Relaxed structures: Pm-3m BaMoO3(100) on I-4 Ni3P(100)

5 cells of BaMoO3(100) on 2 of Ni3P(100), with [02-1] along [001]; the film is strained by −1.8% and −4.2% in the plane and +2.7% along its normal. The learned potential PET-MAD placed the film on the substrate, for up to three pairs of terminations. DFT then relaxed up to 6 Å on each side of the interface, with the rest of the substrate held and the rest of the film rigid, and the same atoms of each slab alone.

The interface (15 Ba, 15 Mo, 72 Ni, 45 O and 24 P atoms), relaxed in r2SCAN+rVV10:
171
Lattice="8.6339 0 0 0 8.8444 0 0 0 38.4" pbc="T T F"
Ni 3.401 4.179 6.888
Ni 7.718 4.179 6.888
Ni 2.245 2.032 7.226
Ni 6.562 2.032 7.226
P 1.21 4.075 7.193
P 5.527 4.075 7.193
Ni 4.223 7.16 7.508
Ni 8.54 7.16 7.508
P 3.422 0.341 7.784
P 7.739 0.341 7.784
Ni 2.168 5.882 7.989
Ni 6.485 5.882 7.989
Ni 0.069 2.45 8.299
Ni 4.386 2.45 8.299
Ni 1.215 0.226 8.575
Ni 5.532 0.226 8.575
Ni 4.313 5.095 8.911
Ni 8.63 5.095 8.911
Ni 2.208 3.48 9.181
Ni 6.525 3.48 9.181
P 0.996 6.961 9.411
P 5.313 6.961 9.411
Ni 3.107 7.666 9.581
Ni 7.424 7.666 9.581
Ni 3.163 1.199 10.052
Ni 7.48 1.199 10.052
P 1.029 1.884 10.197
P 5.346 1.884 10.197
Ni 2.214 5.412 10.536
Ni 6.531 5.412 10.536
Ni 4.29 3.704 10.826
Ni 8.607 3.704 10.826
Ni 1.174 8.581 11.001
Ni 5.491 8.581 11.001
Ni 4.312 6.385 11.312
Ni 8.629 6.385 11.312
P 3.319 8.438 11.709
P 7.636 8.438 11.709
Ni 2.179 2.91 11.764
Ni 6.496 2.91 11.764
Ni 0.021 1.487 12.275
Ni 4.338 1.487 12.275
P 1.162 4.849 12.323
P 5.479 4.849 12.323
Ni 2.137 6.896 12.737
Ni 6.454 6.896 12.737
Ni 3.338 4.709 13.033
Ni 7.655 4.709 13.033
Ni 2.119 0.679 13.236
Ni 6.436 0.679 13.236
Ni 0.04 7.857 13.544
Ni 4.357 7.857 13.544
P 3.155 2.522 13.797
P 7.472 2.522 13.797
Ni 0.979 3.231 13.937
Ni 5.295 3.231 13.937
Ni 0.977 5.623 14.508
Ni 5.29 5.636 14.489
P 3.148 6.339 14.65
P 7.476 6.342 14.661
Ni 0.029 0.976 14.925
Ni 4.348 0.977 14.874
Ni 2.103 8.168 15.207
Ni 6.45 8.18 15.243
Ni 7.65 4.134 15.411
Ni 3.283 4.156 15.387
Ni 2.151 1.926 15.725
Ni 6.475 1.894 15.696
P 5.469 4.069 16.037
P 1.134 4.036 16.115
Ni 4.352 7.346 16.164
Ni 0.044 7.369 16.18
P 3.318 0.366 16.718
Ni 2.163 5.955 16.704
Ni 6.516 5.971 16.701
P 7.638 0.384 16.826
Ni 4.358 2.48 16.968
Ni 0.045 2.429 17.117
Ni 1.167 0.23 17.605
Ni 5.487 0.19 17.6
Ni 4.303 5.179 17.559
Ni 8.623 5.154 17.707
Ni 6.567 3.465 17.762
Ni 2.223 3.53 17.906
P 1.037 6.976 18.34
P 5.304 6.973 18.377
Ni 3.199 7.714 18.355
Ni 7.576 7.562 18.456
Ni 3.234 1.354 18.73
P 5.45 1.952 18.838
Ni 7.571 1.109 18.966
P 1.169 1.937 19.009
Ni 6.412 5.324 19.215
Ni 2.39 5.512 19.218
Ni 8.367 3.507 19.406
Ni 4.282 3.675 19.376
Mo 4.481 6.531 20.65
O 5.346 4.627 20.82
Mo 6.181 2.744 20.997
O 7.127 1.006 21.139
O 2.77 5.576 21.076
Mo 7.979 8.071 21.111
O 3.617 8.177 21.096
O 1.036 0.11 21.177
Mo 2.674 1.1 21.169
O 7.956 3.652 21.223
O 0.14 6.323 21.248
O 6.161 7.258 21.221
Mo 1.053 4.61 21.269
O 1.934 2.896 21.425
O 4.479 1.958 21.46
Ba 5.341 0.13 23.141
Ba 6.989 5.476 23.135
Ba 0.135 1.913 23.2
Ba 3.685 3.767 23.198
Ba 1.952 7.253 23.164
O 2.748 1.007 23.315
O 6.243 2.86 23.258
O 1.04 4.646 23.294
O 7.94 8.104 23.272
O 4.474 6.343 23.402
O 1.033 0.166 25.338
O 7.074 1.047 25.322
Mo 2.76 1.059 25.324
O 4.487 1.942 25.33
O 1.894 2.83 25.327
Mo 6.222 2.816 25.318
O 7.934 3.702 25.331
Mo 1.022 4.598 25.332
O 0.163 6.356 25.339
Mo 7.939 8.122 25.317
O 5.353 4.595 25.361
O 2.761 5.486 25.376
Mo 4.482 6.362 25.353
O 6.211 7.24 25.359
O 3.627 8.13 25.365
Ba 5.348 0.168 27.416
O 2.76 1.056 27.404
Ba 0.168 1.937 27.416
O 6.213 2.825 27.404
Ba 3.622 3.706 27.416
O 1.033 4.594 27.404
Ba 7.075 5.475 27.416
O 4.487 6.362 27.404
Ba 1.895 7.244 27.416
O 7.94 8.131 27.404
O 1.033 0.17 29.507
Mo 2.76 1.055 29.491
O 7.079 1.055 29.513
O 4.487 1.939 29.507
O 1.898 2.824 29.513
Mo 6.214 2.824 29.491
O 7.94 3.708 29.507
Mo 1.034 4.592 29.491
O 5.352 4.593 29.513
O 2.76 5.477 29.507
O 0.172 6.362 29.513
Mo 4.487 6.361 29.491
O 6.213 7.245 29.507
O 3.625 8.13 29.513
Mo 7.941 8.13 29.491
Ba 5.352 0.171 31.527
Ba 0.172 1.94 31.527
Ba 3.626 3.709 31.527
Ba 7.079 5.478 31.527
Ba 1.899 7.247 31.527
O 2.76 1.053 31.562
O 6.213 2.822 31.562
O 1.033 4.591 31.562
O 4.486 6.36 31.562
O 7.94 8.129 31.562

The strained slab of Pm-3m BaMoO3(100) alone (15 Ba, 15 Mo and 45 O atoms), relaxed in r2SCAN+rVV10:
75
Lattice="8.6339 0 0 0 8.8444 0 0 0 24" pbc="T T F"
O 1.053 0.179 6.786
O 7.097 1.064 6.794
O 4.507 1.948 6.786
O 1.916 2.833 6.794
O 7.96 3.717 6.786
O 5.37 4.602 6.794
O 2.78 5.486 6.786
O 0.189 6.371 6.794
O 6.233 7.255 6.786
O 3.643 8.139 6.794
Mo 2.78 1.064 6.87
Mo 6.233 2.833 6.87
Mo 1.053 4.602 6.87
Mo 4.506 6.371 6.87
Mo 7.96 8.14 6.87
Ba 5.37 0.179 8.807
Ba 0.19 1.948 8.807
Ba 3.643 3.717 8.807
Ba 7.097 5.486 8.807
Ba 1.916 7.255 8.807
O 2.78 1.064 8.859
O 6.233 2.833 8.859
O 1.053 4.602 8.859
O 4.506 6.371 8.859
O 7.96 8.14 8.859
O 1.053 0.18 10.943
O 7.097 1.064 10.944
O 4.506 1.948 10.943
O 1.916 2.833 10.944
O 7.96 3.717 10.943
O 5.37 4.602 10.944
O 2.78 5.486 10.943
O 0.19 6.371 10.944
O 6.233 7.255 10.943
O 3.643 8.14 10.944
Mo 2.78 1.064 10.959
Mo 6.233 2.833 10.959
Mo 1.053 4.602 10.959
Mo 4.506 6.371 10.959
Mo 7.96 8.139 10.959
Ba 5.369 0.178 13.023
O 2.78 1.066 13.011
Ba 0.189 1.947 13.023
O 6.234 2.835 13.011
Ba 3.642 3.716 13.023
O 1.054 4.603 13.011
Ba 7.096 5.484 13.023
O 4.507 6.372 13.011
Ba 1.915 7.253 13.023
O 7.961 8.141 13.011
O 1.054 0.18 15.114
Mo 2.781 1.064 15.098
O 7.099 1.065 15.12
O 4.507 1.949 15.114
O 1.919 2.834 15.12
Mo 6.235 2.833 15.098
O 7.961 3.717 15.114
Mo 1.054 4.602 15.098
O 5.372 4.603 15.12
O 2.78 5.486 15.114
O 0.192 6.371 15.12
Mo 4.508 6.371 15.098
O 6.234 7.255 15.114
O 3.646 8.14 15.12
Mo 7.961 8.14 15.098
Ba 5.373 0.181 17.134
Ba 0.193 1.95 17.134
Ba 3.646 3.719 17.134
Ba 7.1 5.488 17.134
Ba 1.919 7.256 17.134
O 2.78 1.063 17.169
O 6.234 2.832 17.169
O 1.053 4.601 17.169
O 4.507 6.369 17.169
O 7.96 8.138 17.169

The interface (15 Ba, 15 Mo, 72 Ni, 45 O and 24 P atoms), relaxed in r2SCAN+rVV10:
171
Lattice="8.6339 0 0 0 8.8444 0 0 0 38.4" pbc="T T F"
Ni 2.088 0.785 6.981
Ni 6.405 0.785 6.981
P 3.296 2.484 7.106
P 7.613 2.484 7.106
Ni 0.014 7.9 7.198
Ni 4.331 7.9 7.198
Ni 1.065 3.146 7.39
Ni 5.382 3.146 7.39
Ni 1.03 5.646 7.926
Ni 5.347 5.646 7.926
P 3.157 6.294 7.879
P 7.474 6.294 7.879
Ni 0.072 1.024 8.362
Ni 4.389 1.024 8.362
Ni 3.3 4.184 8.548
Ni 7.617 4.184 8.548
Ni 2.099 8.048 8.643
Ni 6.416 8.048 8.643
Ni 2.21 1.985 9.187
Ni 6.527 1.985 9.187
P 1.157 4.016 9.432
P 5.474 4.016 9.432
Ni 4.299 7.286 9.603
Ni 8.616 7.286 9.603
P 3.307 0.39 10.139
P 7.624 0.39 10.139
Ni 2.205 5.877 10.092
Ni 6.522 5.877 10.092
Ni 4.314 2.51 10.512
Ni 8.631 2.51 10.512
Ni 1.151 0.282 10.824
Ni 5.468 0.282 10.824
Ni 4.289 5.062 10.993
Ni 8.606 5.062 10.993
Ni 2.187 3.45 11.319
Ni 6.504 3.45 11.319
P 0.983 6.924 11.576
P 5.3 6.924 11.576
Ni 3.108 7.645 11.744
Ni 7.425 7.645 11.744
Ni 3.137 1.191 12.283
Ni 7.454 1.191 12.283
P 0.996 1.9 12.423
P 5.313 1.9 12.423
Ni 2.198 5.409 12.675
Ni 6.515 5.409 12.675
Ni 4.277 3.743 12.983
Ni 8.594 3.743 12.983
Ni 1.18 8.558 13.187
Ni 5.497 8.558 13.187
Ni 4.296 6.371 13.483
Ni 8.613 6.371 13.483
Ni 2.18 2.935 13.945
Ni 6.497 2.935 13.945
P 3.321 8.418 13.897
P 7.638 8.418 13.897
Ni 0.008 1.494 14.464
Ni 4.368 1.492 14.466
P 1.18 4.868 14.535
P 5.481 4.861 14.538
Ni 2.142 6.879 14.954
Ni 6.454 6.856 14.961
Ni 7.686 4.691 15.225
Ni 3.353 4.714 15.273
Ni 2.126 0.701 15.392
Ni 6.46 0.637 15.462
Ni 0.035 7.824 15.72
Ni 4.365 7.842 15.702
P 7.441 2.535 15.984
P 3.188 2.562 15.965
Ni 0.992 3.226 16.096
Ni 5.301 3.303 16.145
Ni 1.075 5.598 16.853
Ni 5.319 5.641 16.885
P 7.52 6.278 16.851
P 3.24 6.361 16.91
Ni 4.427 1.012 16.998
Ni 8.629 0.986 17.044
Ni 2.062 8.084 17.275
Ni 6.286 8.008 17.401
Ni 7.692 4.111 17.62
Ni 3.248 4.302 17.722
Ni 2.181 1.837 17.792
Ni 6.449 2.023 17.928
P 1.143 3.676 18.296
Ni 8.573 7.347 18.409
P 5.487 4.054 18.469
P 3.387 0.238 18.707
P 7.528 0.313 18.816
Ni 6.675 5.923 18.997
Ni 4.019 6.677 18.992
Ni 4.146 2.475 19.118
Ni 0.112 2.098 19.33
Ni 1.457 5.491 19.315
Ni 5.404 0.287 19.433
Ni 1.815 7.93 19.598
Mo 5.302 4.784 20.809
O 7.006 5.822 20.91
O 4.363 6.601 20.975
Mo 1.924 3.103 21.144
O 1.057 4.95 21.106
Mo 0.071 6.709 21.101
Mo 7.075 1.334 21.157
O 0.15 2.269 21.192
O 6.202 3.123 21.173
O 3.622 3.95 21.177
Mo 3.596 8.449 21.21
O 5.355 0.415 21.299
O 2.756 1.367 21.364
O 1.823 7.612 21.405
O 7.908 8.404 21.413
Ba 7.878 4.032 23.129
Ba 2.763 5.757 23.146
Ba 1.001 0.479 23.248
O 7.057 1.391 23.235
Ba 4.493 2.279 23.209
O 1.865 3.172 23.192
O 0.095 6.575 23.243
Ba 6.17 7.475 23.198
O 5.333 4.924 23.285
O 3.639 8.396 23.263
O 5.329 0.461 25.319
Mo 7.055 1.35 25.313
O 2.734 1.353 25.308
O 0.137 2.24 25.31
Mo 1.863 3.126 25.301
O 6.189 3.123 25.324
O 3.602 4.007 25.314
O 1.008 4.888 25.315
Mo 5.324 4.884 25.315
O 7.049 5.761 25.338
Mo 0.149 6.644 25.308
O 4.46 6.651 25.338
O 1.873 7.537 25.305
Mo 3.599 8.423 25.324
O 7.914 8.416 25.309
Ba 1.006 0.464 27.394
O 7.051 1.351 27.381
Ba 4.46 2.232 27.394
O 1.871 3.12 27.381
Ba 7.913 4.001 27.394
O 5.325 4.889 27.381
Ba 2.733 5.77 27.394
O 0.144 6.658 27.381
Ba 6.186 7.539 27.394
O 3.598 8.427 27.381
O 5.325 0.466 29.485
O 2.736 1.351 29.49
Mo 7.052 1.35 29.469
O 0.144 2.234 29.485
Mo 1.872 3.119 29.469
O 6.19 3.119 29.49
O 3.598 4.003 29.485
O 1.01 4.888 29.49
Mo 5.325 4.888 29.469
O 7.051 5.772 29.485
Mo 0.145 6.657 29.469
O 4.463 6.657 29.49
O 1.871 7.541 29.485
Mo 3.598 8.426 29.469
O 7.917 8.426 29.49
Ba 1.01 0.467 31.505
O 7.051 1.349 31.539
Ba 4.464 2.236 31.505
O 1.871 3.117 31.539
Ba 7.917 4.005 31.505
O 5.324 4.886 31.539
Ba 2.737 5.773 31.505
O 0.144 6.655 31.539
Ba 6.19 7.542 31.505
O 3.598 8.424 31.539

The interface (15 Ba, 15 Mo, 72 Ni, 45 O and 24 P atoms), relaxed in r2SCAN+rVV10:
171
Lattice="8.6339 0 0 0 8.8444 0 0 0 38.4" pbc="T T F"
Ni 1.03 5.646 6.946
Ni 5.347 5.646 6.946
P 3.195 6.288 6.899
P 7.512 6.288 6.899
Ni 0.146 0.736 7.363
Ni 4.463 0.736 7.363
Ni 2.172 8.129 7.546
Ni 6.489 8.129 7.546
Ni 3.322 4.198 7.625
Ni 7.639 4.198 7.625
Ni 2.152 1.914 7.974
Ni 6.469 1.914 7.974
P 1.167 3.877 8.175
P 5.484 3.877 8.175
Ni 0.027 7.311 8.482
Ni 4.344 7.311 8.482
P 3.283 0.425 9.031
P 7.6 0.425 9.031
Ni 2.232 5.891 9.039
Ni 6.549 5.891 9.039
Ni 4.286 2.471 9.325
Ni 8.602 2.471 9.325
Ni 1.149 0.275 9.733
Ni 5.466 0.275 9.733
Ni 0.031 5.042 9.865
Ni 4.348 5.042 9.865
Ni 2.172 3.462 10.141
Ni 6.489 3.462 10.141
P 0.997 6.918 10.48
P 5.314 6.918 10.48
Ni 3.135 7.668 10.634
Ni 7.452 7.668 10.634
Ni 3.14 1.222 11.158
Ni 7.457 1.222 11.158
P 0.995 1.925 11.283
P 5.312 1.925 11.283
Ni 2.211 5.383 11.575
Ni 6.528 5.383 11.575
Ni 4.277 3.747 11.858
Ni 8.594 3.747 11.858
Ni 1.18 8.558 12.071
Ni 5.497 8.558 12.071
Ni 4.296 6.371 12.367
Ni 8.613 6.371 12.367
Ni 2.18 2.935 12.829
Ni 6.497 2.935 12.829
P 3.321 8.418 12.781
P 7.638 8.418 12.781
Ni 0.021 1.487 13.354
Ni 4.338 1.487 13.354
P 1.162 4.849 13.402
P 5.479 4.849 13.402
Ni 2.137 6.896 13.816
Ni 6.454 6.896 13.816
Ni 3.338 4.707 14.09
Ni 7.661 4.7 14.138
Ni 2.118 0.685 14.304
Ni 6.44 0.686 14.306
Ni 0.05 7.873 14.615
Ni 4.369 7.856 14.595
P 3.133 2.52 14.881
P 7.492 2.52 14.884
Ni 1 3.228 15.034
Ni 5.29 3.208 14.993
Ni 0.991 5.59 15.603
Ni 5.3 5.604 15.572
P 3.144 6.317 15.707
P 7.512 6.325 15.711
Ni 4.346 0.979 15.94
Ni 0.026 0.987 16
Ni 2.154 8.22 16.276
Ni 6.5 8.193 16.268
Ni 3.324 4.135 16.471
Ni 7.768 4.082 16.538
Ni 6.458 1.94 16.817
Ni 2.089 1.977 16.855
P 5.545 3.967 17.107
Ni 4.362 7.444 17.105
Ni 0.062 7.453 17.192
P 1.171 3.933 17.411
Ni 2.195 5.859 17.747
Ni 6.613 5.857 17.717
P 3.366 0.529 17.857
P 7.713 0.499 17.941
Ni 4.315 2.475 18.072
Ni 8.382 2.509 18.441
Ni 5.564 0.281 18.544
Ni 1.285 0.382 18.651
Ni 4.266 5.118 18.658
P 5.353 6.979 18.998
Ni 2.391 3.328 19.13
Ni 6.216 3.658 19.14
Ni 0.017 4.925 19.082
P 1.122 7.067 19.073
Ni 7.564 7.639 19.348
Ni 3.275 7.784 19.301
O 2.933 2.797 20.945
O 5.62 3.672 20.986
O 8.243 4.545 21.043
Mo 3.861 4.59 20.988
O 6.456 1.055 21.12
Mo 7.378 2.717 21.065
Mo 5.552 8.077 21.105
O 3.808 0.07 21.162
Mo 2.102 0.976 21.183
O 0.42 1.863 21.247
Mo 0.468 6.348 21.219
O 2.175 5.445 21.307
O 7.348 7.26 21.263
O 4.72 6.267 21.473
O 1.28 8.108 21.576
Ba 4.75 1.911 23.103
Ba 8.145 0.15 23.229
O 7.318 2.813 23.209
Ba 1.292 3.67 23.163
Ba 6.464 5.402 23.156
O 2.181 1.092 23.272
O 3.879 4.443 23.292
O 0.389 6.251 23.319
Ba 3.034 7.171 23.264
O 5.592 8.152 23.267
O 3.873 0.124 25.335
Mo 2.149 1.016 25.308
O 6.453 1.012 25.329
O 0.419 1.898 25.32
Mo 7.325 2.784 25.321
O 5.604 3.656 25.333
Mo 3.878 4.526 25.316
O 8.193 4.548 25.346
O 2.149 5.422 25.34
Mo 0.418 6.31 25.337
O 4.749 6.303 25.323
O 7.324 7.197 25.336
O 1.275 8.082 25.326
Mo 5.601 8.086 25.321
O 3.014 2.775 25.352
Ba 8.189 0.123 27.408
O 2.147 1.004 27.395
Ba 4.736 1.892 27.408
O 7.328 2.773 27.395
Ba 1.282 3.661 27.408
O 3.874 4.542 27.395
Ba 6.463 5.43 27.408
O 0.42 6.311 27.395
Ba 3.009 7.199 27.408
O 5.601 8.08 27.395
O 3.874 0.121 29.498
Mo 2.148 1.006 29.483
O 6.466 1.005 29.504
O 0.42 1.89 29.498
O 3.013 2.774 29.504
Mo 7.328 2.775 29.483
O 5.601 3.659 29.498
Mo 3.875 4.543 29.483
O 8.193 4.543 29.504
O 2.147 5.428 29.498
Mo 0.421 6.312 29.483
O 4.739 6.312 29.504
O 7.328 7.197 29.498
O 1.286 8.081 29.504
Mo 5.601 8.081 29.483
Ba 8.193 0.12 31.519
Ba 4.74 1.889 31.519
Ba 1.286 3.658 31.519
Ba 6.467 5.427 31.519
Ba 3.013 7.196 31.519
O 2.147 1.007 31.553
O 7.327 2.776 31.553
O 3.874 4.545 31.553
O 0.42 6.314 31.553
O 5.601 8.083 31.553
